Relaxed structures: P4/nmm PrOI(001) on P63/mmc SrCuAs(10-10)

2 cells of PrOI(001) on 1 of SrCuAs(10-10), with [100] along [1-210]; the film is strained by +3.7% and +3.4% in the plane and −4.7% along its normal. The learned potential PET-MAD placed the film on the substrate, for up to three pairs of terminations. DFT then relaxed up to 6 Å on each side of the interface, with the rest of the substrate held and the rest of the film rigid, and the same atoms of each slab alone.

The interface (12 As, 12 Cu, 8 I, 8 O, 8 Pr and 12 Sr atoms), relaxed in r2SCAN+rVV10:
60
Lattice="4.242 0 0 0 8.5123 0 0 0 53.76" pbc="T T F"
Cu 2.121 6.383 7.407
As 0 6.378 8.242
Sr 2.124 0.025 9.512
Sr 2.122 4.232 9.51
As 0.001 2.127 10.636
Cu 4.239 6.385 10.68
Cu 2.122 2.131 11.903
As 2.119 6.383 11.892
Sr 0 0 13.122
Sr 0 4.256 13.122
As 2.121 2.128 14.346
Cu 2.121 6.384 14.346
Cu 0 2.128 15.571
As 0 6.384 15.571
Sr 2.121 0 16.795
Sr 2.121 4.256 16.795
As 0 2.128 18.02
Cu 0 6.384 18.02
Cu 2.121 2.128 19.244
As 2.121 6.384 19.244
Sr 0 0 20.469
Sr 0 4.256 20.469
As 2.121 2.128 21.694
Cu 2.121 6.384 21.694
Cu 0 2.128 22.918
As 0 6.384 22.918
Sr 2.122 4.268 24.143
Sr 2.122 8.501 24.143
As 0.001 2.128 25.359
Cu 0.001 6.384 25.367
Cu 2.123 2.128 26.538
As 2.122 6.385 26.624
Sr 0.002 4.271 27.787
Sr 0.002 8.498 27.788
As 2.123 2.128 28.948
Cu 0.002 2.129 29.976
I 0.012 4.459 31.465
I 0.011 8.311 31.465
Pr 2.134 2.129 33.166
Pr 2.134 6.385 33.301
O 0.013 2.129 34.281
O 2.133 0.024 34.35
O 2.133 4.234 34.35
O 0.013 6.385 34.419
Pr 0.013 0.001 35.462
Pr 0.013 4.257 35.462
I 2.132 2.129 37.271
I 2.132 6.385 37.271
I 0.013 0.001 40.255
I 0.013 4.257 40.255
Pr 2.134 2.129 42.066
Pr 2.134 6.385 42.066
O 0.017 2.128 43.211
O 2.135 4.253 43.211
O 0.017 6.385 43.211
O 2.135 8.509 43.211
Pr 0.016 4.252 44.347
Pr 0.016 8.508 44.347
I 2.133 2.127 46.229
I 2.133 6.384 46.229

The strained slab of P4/nmm PrOI(001) alone (8 I, 8 O and 8 Pr atoms), relaxed in r2SCAN+rVV10:
24
Lattice="4.242 0 0 0 8.5123 0 0 0 28" pbc="T T F"
I 0.018 0.003 6.63
I 0.018 4.259 6.63
Pr 2.139 2.131 8.476
Pr 2.139 6.387 8.477
O 2.139 0.003 9.585
O 0.018 2.131 9.588
O 2.139 4.259 9.585
O 0.018 6.387 9.588
Pr 0.019 0.003 10.699
Pr 0.019 4.259 10.699
I 2.139 2.131 12.507
I 2.139 6.387 12.507
I 0.019 0.003 15.491
I 0.019 4.259 15.491
Pr 2.14 2.131 17.302
Pr 2.14 6.387 17.302
O 0.023 2.13 18.448
O 2.141 4.255 18.448
O 0.023 6.387 18.448
O 2.141 8.511 18.448
Pr 0.022 4.253 19.583
Pr 0.022 8.51 19.583
I 2.139 2.129 21.466
I 2.139 6.386 21.466
